Relaxed surfaces of Cu2Nb7TcO20F (Cm)

Miller indices refer to the conventional cell with roughly a = 10.7 Å, b = 6.4 Å, c = 10.1 Å, beta = 100.3°. A slab's termination, or an adsorbate's site, needn't be the most stable one. Unless it was free, the lattice is the bulk crystal's, which may come from another functional.

A (20-1) slab (12 Cu, 6 F, 42 Nb, 120 O and 6 Tc atoms), relaxed in r2SCAN with the first 86 atoms held:
186
Lattice="11.0287 0 0 -3.7123 12.2447 0 0 0 30.3733" pbc="T T F"
Nb 5.251 1.592 11.929
Nb 3.395 7.714 11.929
O 9.604 2.911 12.091
O 7.747 9.034 12.091
Cu 8.812 1.007 12.494
O 1.152 1.573 12.455
O 4.633 3.502 12.499
Cu 7.888 4.055 12.495
O -0.025 5.455 12.455
O 3.942 5.783 12.499
Cu 6.956 7.129 12.494
O -0.704 7.696 12.455
O 2.777 9.624 12.499
Cu 6.032 10.177 12.495
O -1.881 11.577 12.455
O 2.086 11.905 12.499
O 7.163 2.171 12.854
Nb 0.565 3.514 12.92
O 5.307 8.293 12.854
Nb -1.291 9.637 12.92
O 2.204 4.012 13.418
O 0.348 10.134 13.418
O 8.196 5.827 13.534
O 6.34 11.949 13.534
F 4.773 1.447 13.992
F 2.917 7.57 13.992
Nb 0.922 0.28 14.051
Nb 4.132 4.596 14.149
Nb -0.934 6.403 14.051
Nb 2.276 10.718 14.149
O 0.152 2.148 14.48
O -0.538 4.422 14.48
O -1.704 8.271 14.48
O -2.394 10.544 14.48
O 7.096 0.037 14.656
O 5.922 3.91 14.655
O 5.24 6.159 14.656
O 4.065 10.033 14.655
Tc 7.094 2.15 14.816
Tc 5.238 8.273 14.816
O 2.45 0.743 15.054
O 0.594 6.866 15.054
O 8.872 1.454 15.348
O 8.185 3.718 15.35
Nb 7.148 5.509 15.258
O 7.016 7.576 15.348
O 6.329 9.84 15.35
Nb 5.291 11.632 15.258
O 3.622 3.189 15.506
O 2.927 5.483 15.506
O 1.766 9.312 15.506
O 1.071 11.605 15.506
Nb 10.034 3.042 15.864
O 9.052 6.087 15.913
Nb 8.178 9.164 15.864
O 7.196 12.209 15.913
Nb 4.01 1.216 16.035
Nb 2.154 7.339 16.035
O 5.881 1.784 16.443
O 4.025 7.906 16.443
O 0.918 3.622 16.539
O -0.938 9.744 16.539
Nb 2.572 4.123 16.994
Nb 0.716 10.246 16.994
O 6.924 5.442 17.156
O 5.068 11.565 17.156
O 10.181 1.863 17.52
O 9.502 4.104 17.519
O 8.325 7.986 17.52
O 7.646 10.227 17.519
Cu 7.065 0.464 17.56
O 3.119 2.192 17.564
Cu 6.133 3.538 17.559
O 1.954 6.033 17.564
Cu 5.209 6.586 17.56
O 1.263 8.314 17.564
Cu 4.277 9.66 17.559
O 0.098 12.156 17.564
O 4.484 4.702 17.919
O 2.628 10.824 17.919
Nb 8.914 6.045 17.985
Nb 7.058 12.168 17.985
O 1.381 0.42 18.483
O -0.475 6.543 18.483
O 7.373 2.235 18.599
O 5.517 8.358 18.599
O 3.264 0.819 6.185
O 1.407 6.941 6.185
O 2.974 3.141 7.637
O 1.118 9.264 7.637
Nb 3.673 1.292 7.75
O 5.658 1.664 7.831
Nb 1.817 7.415 7.75
O 3.802 7.786 7.831
O -0.015 3.116 8.547
O -1.871 9.238 8.546
O 1.687 5.56 8.561
O -0.169 11.682 8.561
Nb 1.805 3.754 8.965
Nb -0.051 9.877 8.965
F 5.516 4.961 9.079
F 3.659 11.083 9.079
O 8.661 1.333 9.248
Nb 6.896 1.988 9.191
O 6.805 7.455 9.247
Nb 5.04 8.11 9.191
O 2.184 1.512 9.282
O 0.328 7.634 9.282
O 8.021 3.63 9.422
O 6.165 9.752 9.423
O -1.017 5.124 9.999
Tc 8.042 5.542 10.001
O -2.873 11.247 9.999
Tc 6.186 11.664 10.003
Nb 9.927 2.939 10.086
Nb 8.071 9.061 10.086
O 3.203 4.083 10.253
O 1.346 10.205 10.253
O 6.271 0.636 10.421
O 4.415 6.759 10.421
O -0.245 1.146 10.461
O 5.724 2.915 10.485
O -2.102 7.269 10.461
O 3.867 9.038 10.485
Nb 1.652 0.593 10.845
Nb -0.205 6.715 10.845
O 0.756 3.504 10.86
Nb 4.796 4.768 10.922
O -1.1 9.627 10.86
Nb 2.94 10.89 10.922
O 3.608 1.052 11.384
O 1.752 7.174 11.384
O 6.608 5.388 11.48
O 4.752 11.51 11.481
Nb 9.202 2.79 19.089
F 2.419 4.077 19.133
Nb 7.346 8.912 19.089
F 0.563 10.2 19.133
Nb 3.315 1.006 19.273
Nb 1.459 7.129 19.273
O 9.625 0.812 19.498
O 8.455 4.671 19.497
O 7.769 6.934 19.498
O 6.598 10.793 19.497
O 5.177 0.317 19.725
O 4.48 2.613 19.725
O 3.32 6.44 19.725
O 2.624 8.736 19.725
Tc 4.261 4.636 19.924
Tc 2.405 10.758 19.924
O -0.259 3.266 20.088
O -2.115 9.388 20.088
O 2.083 1.896 20.528
O 0.929 5.705 20.528
O 0.227 8.018 20.528
O -0.928 11.827 20.528
Nb 6.406 1.943 20.603
Nb 4.55 8.066 20.603
O 7.303 0.06 20.689
O 6.106 4.007 20.689
O 5.447 6.182 20.689
O 4.25 10.129 20.689
Nb 7.379 5.58 20.797
Nb 5.523 11.703 20.797
O 8.181 2.481 20.92
O 6.325 8.603 20.92
Nb 1.017 3.652 21.434
Nb -0.839 9.775 21.434
O 3.035 4.264 21.732
O 1.179 10.386 21.732
Nb 1.695 0.515 22.022
O 8.637 5.961 22.017
Nb -0.161 6.638 22.022
O 6.781 12.083 22.017
O 5.626 1.706 22.266
O 3.77 7.829 22.266
Cu 3.993 2.767 22.446
Cu 3.001 6.04 22.447
Cu 2.137 8.889 22.446
Cu 1.144 12.162 22.447
O 0.778 2.196 22.584
O 0.011 4.731 22.585
O -1.078 8.318 22.584
O -1.845 10.853 22.585
O 3.108 0.944 23.035
O 1.252 7.066 23.035

A (20-1) slab (12 Cu, 6 F, 42 Nb, 120 O and 6 Tc atoms), relaxed in r2SCAN with the first 100 atoms held:
186
Lattice="11.0287 0 0 -3.7123 12.2447 0 0 0 31.5114" pbc="T T F"
Nb 5.251 1.592 11.929
Nb 3.395 7.714 11.929
O 9.604 2.911 12.091
O 7.747 9.034 12.091
Cu 8.812 1.007 12.494
O 1.152 1.573 12.455
O 4.633 3.502 12.499
Cu 7.888 4.055 12.495
O -0.025 5.455 12.455
O 3.942 5.783 12.499
Cu 6.956 7.129 12.494
O -0.704 7.696 12.455
O 2.777 9.624 12.499
Cu 6.032 10.177 12.495
O -1.881 11.577 12.455
O 2.086 11.905 12.499
O 7.163 2.171 12.854
Nb 0.565 3.514 12.92
O 5.307 8.293 12.854
Nb -1.291 9.637 12.92
O 2.204 4.012 13.418
O 0.348 10.134 13.418
O 8.196 5.827 13.534
O 6.34 11.949 13.534
F 4.773 1.447 13.992
F 2.917 7.57 13.992
Nb 0.922 0.28 14.051
Nb 4.132 4.596 14.149
Nb -0.934 6.403 14.051
Nb 2.276 10.718 14.149
O 0.152 2.148 14.48
O -0.538 4.422 14.48
O -1.704 8.271 14.48
O -2.394 10.544 14.48
O 7.096 0.037 14.656
O 5.922 3.91 14.655
O 5.24 6.159 14.656
O 4.065 10.033 14.655
Tc 7.094 2.15 14.816
Tc 5.238 8.273 14.816
O 2.45 0.743 15.054
O 0.594 6.866 15.054
O 8.872 1.454 15.348
O 8.185 3.718 15.35
Nb 7.148 5.509 15.258
O 7.016 7.576 15.348
O 6.329 9.84 15.35
Nb 5.291 11.632 15.258
O 3.622 3.189 15.506
O 2.927 5.483 15.506
O 1.766 9.312 15.506
O 1.071 11.605 15.506
Nb 10.034 3.042 15.864
O 9.052 6.087 15.913
Nb 8.178 9.164 15.864
O 7.196 12.209 15.913
Nb 4.01 1.216 16.035
Nb 2.154 7.339 16.035
O 5.881 1.784 16.443
O 4.025 7.906 16.443
O 0.918 3.622 16.539
O -0.938 9.744 16.539
Nb 2.572 4.123 16.994
Nb 0.716 10.246 16.994
O 6.924 5.442 17.156
O 5.068 11.565 17.156
O 10.181 1.863 17.52
O 9.502 4.104 17.519
O 8.325 7.986 17.52
O 7.646 10.227 17.519
Cu 7.065 0.464 17.56
O 3.119 2.192 17.564
Cu 6.133 3.538 17.559
O 1.954 6.033 17.564
Cu 5.209 6.586 17.56
O 1.263 8.314 17.564
Cu 4.277 9.66 17.559
O 0.098 12.156 17.564
O 4.484 4.702 17.919
O 2.628 10.824 17.919
Nb 8.914 6.045 17.985
Nb 7.058 12.168 17.985
O 1.381 0.42 18.483
O -0.475 6.543 18.483
O 7.373 2.235 18.599
O 5.517 8.358 18.599
Nb 9.272 2.811 19.116
F 2.094 3.978 19.057
Nb 7.415 8.934 19.116
F 0.238 10.101 19.057
Nb 3.309 1.004 19.214
Nb 1.453 7.127 19.214
O 9.668 0.83 19.545
O 8.502 4.679 19.545
O 7.812 6.953 19.545
O 6.645 10.802 19.545
O 5.099 0.319 19.72
O 4.417 2.568 19.72
O 3.242 6.441 19.72
O 2.561 8.69 19.72
O 3.263 0.783 6.207
O 1.407 6.905 6.207
O 2.857 3.123 7.603
O 1.001 9.246 7.603
O 8.215 5.833 7.681
O 6.359 11.956 7.682
Nb 3.628 1.308 7.765
Nb 1.772 7.431 7.765
O 5.591 1.72 7.857
O 3.735 7.842 7.856
O -0.017 3.182 8.584
O 1.611 5.587 8.624
O -1.873 9.305 8.584
O -0.245 11.71 8.624
Nb 1.827 3.791 9.021
Nb -0.029 9.914 9.021
Nb 6.896 2.074 9.17
Nb 5.04 8.196 9.17
O 8.637 1.34 9.252
O 2.173 1.552 9.345
O 8.016 3.647 9.313
Tc 8.22 5.819 9.336
O 6.781 7.461 9.252
O 0.317 7.674 9.345
O 6.16 9.769 9.313
Tc 6.365 11.942 9.337
O 3.507 4.241 9.985
O 1.651 10.364 9.985
Nb 9.879 2.979 10.076
Nb 8.022 9.101 10.076
O -1.187 5.036 10.225
O -3.043 11.158 10.225
O 6.339 0.646 10.419
O 4.482 6.769 10.419
O -0.284 1.179 10.469
O 5.728 2.96 10.474
O -2.14 7.301 10.468
O 3.872 9.082 10.474
Nb 1.582 0.572 10.847
Nb -0.274 6.695 10.847
O 0.836 3.56 10.879
O -1.02 9.682 10.879
Nb 4.922 4.829 11.051
Nb 3.066 10.952 11.051
O 6.76 5.375 11.165
O 4.904 11.498 11.164
O 3.616 1.059 11.407
O 1.76 7.181 11.407
Tc 4.032 4.49 19.823
Tc 2.176 10.612 19.824
O -0.269 3.233 20.19
O -2.125 9.355 20.189
O 5.973 4.173 20.487
O 4.117 10.293 20.489
O 2.049 1.854 20.605
Nb 6.485 2.074 20.583
O 0.836 5.703 20.59
O 0.193 7.976 20.605
Nb 4.628 8.195 20.583
O -1.02 11.825 20.59
Nb 7.355 5.601 20.846
Nb 5.499 11.722 20.846
O 8.118 2.835 20.97
O 6.261 8.958 20.97
O 7.622 0.425 21.081
O 5.766 6.548 21.082
Nb 1.007 3.648 21.542
Nb -0.848 9.771 21.541
O 2.958 4.28 21.715
O 1.102 10.401 21.715
Nb 1.554 0.464 21.97
O 8.824 6.01 21.973
Nb -0.302 6.586 21.971
O 6.968 12.133 21.973
O 5.589 1.802 22.237
Cu 3.279 6.086 22.219
O 3.733 7.925 22.238
Cu 1.42 12.209 22.216
Cu 4.137 2.961 22.348
Cu 2.279 9.082 22.35
O 0.847 2.191 22.699
O 0.069 4.758 22.707
O -1.008 8.314 22.699
O -1.788 10.879 22.706
F 3.034 0.91 23.146
F 1.178 7.032 23.147

A (11-1) slab (8 Cu, 4 F, 28 Nb, 80 O and 4 Tc atoms, net moment 2 μB), relaxed in r2SCAN with the first 71 atoms held:
124
Lattice="6.263 0 0 1.4492 10.9331 0 0 0 34.9198" pbc="T T F"
O 3.172 3.274 11.625
O 4.576 5.417 11.689
O 1.655 10.08 11.666
O 4.14 0.827 12.439
O 1.01 5.151 12.384
O 2.372 7.433 12.547
F 4.022 9.625 12.479
O 5.619 3.225 12.577
O 5.062 7.144 13.246
O 1.733 2.456 13.265
O 6.442 9.294 13.305
Nb 3.796 2.415 13.397
Nb 5.671 5.139 13.427
Nb 2.208 9.383 13.554
Cu 2.533 5.748 13.705
O 0.896 0.1 14.226
O 3.957 4.309 14.166
O 5.226 1.825 14.765
O 6.636 3.964 14.836
Nb 5.695 8.177 14.814
O 3.704 8.633 14.8
O 2.929 1.612 15.093
Nb 0.933 2.025 15.09
O 6.262 6.297 15.08
O 1.402 8.431 15.177
O 5.691 10.123 15.713
O 2.668 5.984 15.781
Cu 4.173 4.59 16.212
Nb 4.34 0.83 16.407
Tc 0.983 4.984 16.423
Nb 2.91 7.84 16.48
O 0.176 0.968 16.619
O 1.58 3.111 16.683
O 4.921 7.774 16.661
O 4.277 2.846 17.378
O 2.593 9.455 17.433
O 5.639 5.127 17.541
F 1.025 7.319 17.473
O 2.623 0.919 17.571
O 2.066 4.838 18.24
O 5 0.15 18.26
O 3.445 6.988 18.3
Nb 0.799 0.109 18.391
Nb 2.675 2.833 18.421
Nb 5.474 7.078 18.548
Cu 5.799 3.443 18.699
O 0.961 2.003 19.16
O 5.611 8.728 19.221
O 3.64 1.659 19.83
Nb 2.698 5.872 19.808
O 6.971 6.327 19.794
O 3.679 10.453 19.759
O 3.265 3.992 20.075
O 1.382 10.24 20.088
Nb 5.649 10.652 20.084
O 4.669 6.125 20.171
O 2.695 7.817 20.708
O 5.935 3.678 20.775
Cu 1.177 2.285 21.206
Tc 4.25 2.679 21.417
Nb 2.793 9.458 21.401
Nb 6.177 5.534 21.474
O 4.892 9.596 21.613
O 4.847 0.806 21.678
O 1.925 5.469 21.655
O 1.281 0.541 22.373
O 5.86 7.149 22.427
O 2.643 2.822 22.536
F 4.292 5.014 22.468
O 7.339 9.547 22.566
O 5.332 2.533 23.234
F 4.381 0.278 7.075
O 1.829 5.917 7.456
O 4.207 7.965 7.642
Cu 5.954 8.503 7.94
O 1.505 9.039 8.194
O 1.758 0.407 8.256
O 4.941 4.912 8.295
Nb 2.627 7.468 8.331
Nb 3.598 0.734 8.719
Nb 6.787 5.07 8.686
O 3.869 2.469 9.038
O 6.879 6.61 9.569
O 1.957 4.06 9.674
Nb 2.356 10.409 9.736
O 6.669 10.879 9.71
O 3.359 6.253 9.814
Nb 3.983 4.344 10.033
O 2.975 8.615 10.084
O 5.9 3.838 10.179
O 4.356 10.728 10.295
O 0.963 1.46 10.667
O 5.621 8.325 10.896
Nb 1.08 3.086 11.414
Cu 7.106 7.023 11.426
Tc 3.982 7.289 11.42
Nb 5.909 10.117 11.519
O 6.684 4.764 23.331
O 3.511 8.733 23.278
Nb 5.916 0.521 23.399
Nb 5.555 8.749 23.35
Cu 2.958 1.06 23.463
Nb 2.43 4.788 23.566
O 5.641 10.663 24.131
O 2.648 6.411 24.324
O 7.086 8.152 24.593
O 3.914 4.074 24.761
O 2.14 10.201 24.766
Nb 5.843 3.502 24.944
O 0.276 1.527 25.033
O 1.589 3.713 25.133
O 4.78 7.89 25.17
Nb 2.84 8.355 25.193
O 5.975 5.313 25.977
Nb 6.431 7.062 26.069
Tc 0.825 0.193 26.4
Nb 3.074 3.14 26.447
O 5.017 2.815 26.516
O 3.671 9.755 26.563
O 1.931 7.499 26.692
O 2.233 1.427 26.845
Cu 5.429 10.318 26.93
O 7.162 10.814 27.375
O 2.769 4.22 27.726

A (001) slab (8 Cu, 4 F, 28 Nb, 80 O and 4 Tc atoms), relaxed in r2SCAN with the first 70 atoms held:
124
Lattice="6.263 0 0 0.2703 11.0013 0 0 0 34.8365" pbc="T T F"
Tc 5.527 4.158 11.962
Tc 2.531 9.659 11.962
Cu 0.813 1.37 12.407
Cu 2.454 4.131 12.408
Cu 4.08 6.87 12.407
Cu 5.72 9.632 12.408
Nb 3.952 1.373 13.077
Nb 0.955 6.874 13.077
O 5.554 0.421 13.502
O 2.238 2.392 13.521
O 2.557 5.922 13.502
O 5.504 7.892 13.521
O 4.917 3.145 13.553
O 6.124 5.179 13.553
O 1.92 8.645 13.553
O 3.127 10.68 13.553
O 3.9 1.404 15.171
Nb 5.477 4.188 15.207
O 0.903 6.904 15.171
Nb 2.48 9.689 15.207
O 1.453 0.519 15.525
O 3.507 3.976 15.525
O 4.72 6.019 15.525
O 0.51 9.477 15.525
O 6.277 2.351 15.581
Nb 2.076 2.487 15.563
O 1.209 4.364 15.58
O 3.28 7.852 15.581
Nb 5.343 7.988 15.563
O 4.476 9.865 15.58
Nb 5.617 0.384 15.74
Nb 2.621 5.884 15.74
O 5.439 4.211 17.317
O 2.443 9.711 17.317
O 2.421 2.283 17.406
O 5.688 7.784 17.406
O 5.519 0.442 17.52
O 2.523 5.942 17.52
Nb 5.302 4.292 19.097
Nb 2.306 9.793 19.097
O 3.532 0.237 19.256
O 1.23 0.663 19.281
Nb 2.738 2.094 19.272
O 4.749 2.286 19.255
F 0.853 3.214 19.328
O 3.273 4.104 19.282
O 0.536 5.738 19.256
O 4.497 6.164 19.281
Nb 6.005 7.595 19.272
O 1.753 7.787 19.255
F 4.12 8.715 19.328
O 0.277 9.604 19.282
Nb 5.522 0.441 19.663
Nb 2.526 5.941 19.663
O 2.496 2.238 21.25
O 5.763 7.738 21.25
O 6.09 1.47 21.259
O 5.467 4.195 21.289
O 1.894 4.951 21.259
O 3.093 6.971 21.259
O 2.47 9.696 21.289
O 5.16 10.451 21.259
Tc 0.811 3.24 21.888
Tc 4.078 8.74 21.888
Cu 2.36 0.451 22.334
Cu 4.001 3.213 22.335
Cu 5.627 5.952 22.334
Cu 1.005 8.714 22.335
Nb 5.499 0.455 23.003
Nb 2.503 5.955 23.003
O 1.023 3.114 7.24
O 3.789 5.191 7.237
O 4.29 8.615 7.239
O 0.792 10.691 7.238
Nb 1.095 3.07 8.913
Nb 3.709 5.238 8.912
Nb 4.362 8.571 8.914
Nb 0.713 10.739 8.912
O 1.984 1.157 9.188
O 5.818 1.651 9.186
O 3.199 3.206 9.19
O 1.603 5.103 9.186
O 5.251 6.658 9.188
O 2.822 7.152 9.186
O 6.466 8.706 9.19
O 4.87 10.604 9.186
F 5.535 4.153 9.281
F 2.539 9.653 9.281
Nb 3.901 1.403 9.75
Nb 0.905 6.903 9.75
O 3.311 0.407 11.36
O 4.495 2.397 11.361
O 0.82 3.239 11.448
O 3.975 5.079 11.401
O 0.314 5.908 11.36
O 1.499 7.898 11.36
O 4.087 8.74 11.448
O 0.978 10.579 11.401
O 4.056 5.031 23.396
O 1.059 10.532 23.396
O 3.635 1.561 23.481
O 6.319 2.295 23.467
O 1.276 4.357 23.466
O 0.639 7.061 23.481
O 3.322 7.796 23.467
O 4.543 9.857 23.466
O 5.355 0.538 25.101
Nb 0.722 3.293 25.109
O 2.359 6.039 25.101
Nb 3.989 8.794 25.109
Nb 3.57 1.601 25.347
Nb 0.573 7.101 25.347
O 1.509 1.487 25.634
O 2.684 3.465 25.636
O 4.775 6.988 25.634
O 5.951 8.966 25.635
O 5.017 3.039 25.76
O 6.265 5.143 25.761
O 2.02 8.54 25.76
O 3.269 10.644 25.761
Nb 4.105 5.004 25.896
Nb 1.109 10.504 25.896
O 3.851 5.155 27.559
O 0.854 10.656 27.559

A (110) slab (8 Cu, 4 F, 28 Nb, 80 O and 4 Tc atoms), relaxed in r2SCAN with the first 48 atoms held:
124
Lattice="11.0287 0 0 -5.3582 11.3239 0 0 0 25.5288" pbc="T T F"
Nb 3.541 0.505 10.718
Nb 0.862 6.167 10.718
O 2.008 4.53 10.899
O -0.671 10.192 10.899
Cu -0.361 2.243 11.032
Tc -2.079 4.831 11.047
Cu -3.04 7.905 11.032
Tc -4.758 10.493 11.047
F 6.629 3.78 11.308
F 3.95 9.442 11.308
O -0.301 4.996 11.908
O -2.98 10.658 11.908
O 10.417 0.461 12.102
O 7.738 6.123 12.102
O 7.655 1.646 12.239
O 4.975 7.308 12.239
Nb 2.778 3.311 12.378
O 4.307 4.416 12.412
Nb 5.866 5.504 12.428
Nb 0.099 8.973 12.378
O 1.627 10.077 12.412
Nb 3.187 11.166 12.428
O 3.687 1.46 12.513
O 1.008 7.122 12.513
O 0.879 2.591 12.662
O -1.8 8.253 12.662
O 8.952 3.743 12.867
O 6.273 9.405 12.867
O 1.736 4.836 13.493
O -0.944 10.498 13.493
Nb -0.169 3.992 13.717
Nb -2.848 9.654 13.717
Cu 0.572 0.87 13.783
Cu -2.107 6.532 13.783
O 6.64 4.202 13.852
O 3.961 9.864 13.852
Nb 7.845 2.591 14.039
Nb 5.166 8.253 14.039
O 5.916 1.676 14.234
O 3.237 7.338 14.234
O 8.346 0.626 14.279
O 3.175 2.809 14.342
O 5.667 6.288 14.279
O 0.496 8.471 14.342
Nb 4.277 1.009 14.456
Nb 1.598 6.671 14.456
O -0.392 5.659 14.625
O -3.071 11.321 14.625
O 10.227 0.419 7.301
O 7.547 6.081 7.301
O 2.04 2.283 7.75
O -0.639 7.945 7.75
O 7.764 1.354 8.325
O 5.084 7.016 8.325
Nb 0.605 1.18 8.372
Cu 9.296 2.55 8.372
Nb -2.074 6.842 8.372
Cu 6.616 8.212 8.372
O 4.048 4.465 8.496
O 1.369 10.127 8.496
Nb 6.096 5.276 8.662
Nb 3.417 10.938 8.662
O 6.445 3.457 8.816
O 1.366 5.378 8.795
O 3.766 9.119 8.816
O -1.313 11.04 8.795
Nb 2.425 3.861 8.977
Nb -0.254 9.523 8.977
O 0.062 2.752 9.18
O -2.617 8.414 9.18
O 7.75 5.566 9.62
O 5.071 11.228 9.62
O 1.752 0.231 9.727
O -0.927 5.893 9.727
Nb 7.073 2.016 10.13
Nb 4.394 7.678 10.13
O 8.888 3.087 10.278
O 6.209 8.749 10.278
O 8.076 0.195 10.422
O 5.412 1.351 10.421
O 2.952 2.44 10.445
O 5.397 5.857 10.422
O 2.733 7.013 10.421
O 0.273 8.102 10.445
O 9.531 2.936 15.003
O 6.852 8.598 15.003
O 0.922 3.113 15.291
O -1.757 8.775 15.291
O 10.6 0.611 15.741
O 7.921 6.273 15.741
Nb 6.257 4.968 15.769
Nb 3.578 10.63 15.769
O 7.18 3.093 15.888
O 4.645 4.229 15.923
O 2.184 5.29 15.917
O 4.501 8.755 15.888
O 1.966 9.891 15.923
O -0.495 10.952 15.917
Nb 2.73 3.368 16.252
Nb 0.051 9.03 16.252
O 3.929 1.747 16.46
O 1.249 7.409 16.46
Tc -0.321 2.305 16.569
Tc -3 7.967 16.569
F 8.091 0.884 16.827
F 5.412 6.546 16.827
O 1.34 2.452 17.555
O -1.339 8.114 17.555
Nb 7.545 2.831 17.729
Nb 4.866 8.492 17.729
Nb 4.96 0.402 17.798
O 6.902 4.536 17.792
Nb 2.28 6.064 17.798
O 4.223 10.198 17.792
O 9.379 2.804 18.012
O 3.066 4.364 17.959
O 6.7 8.466 18.012
O 0.387 10.026 17.959
O 6.21 1.686 18.501
O 3.531 7.348 18.501
Cu 2.249 1.27 18.562
Cu -0.431 6.932 18.562
O 3.623 0.191 18.978
O 0.944 5.852 18.978
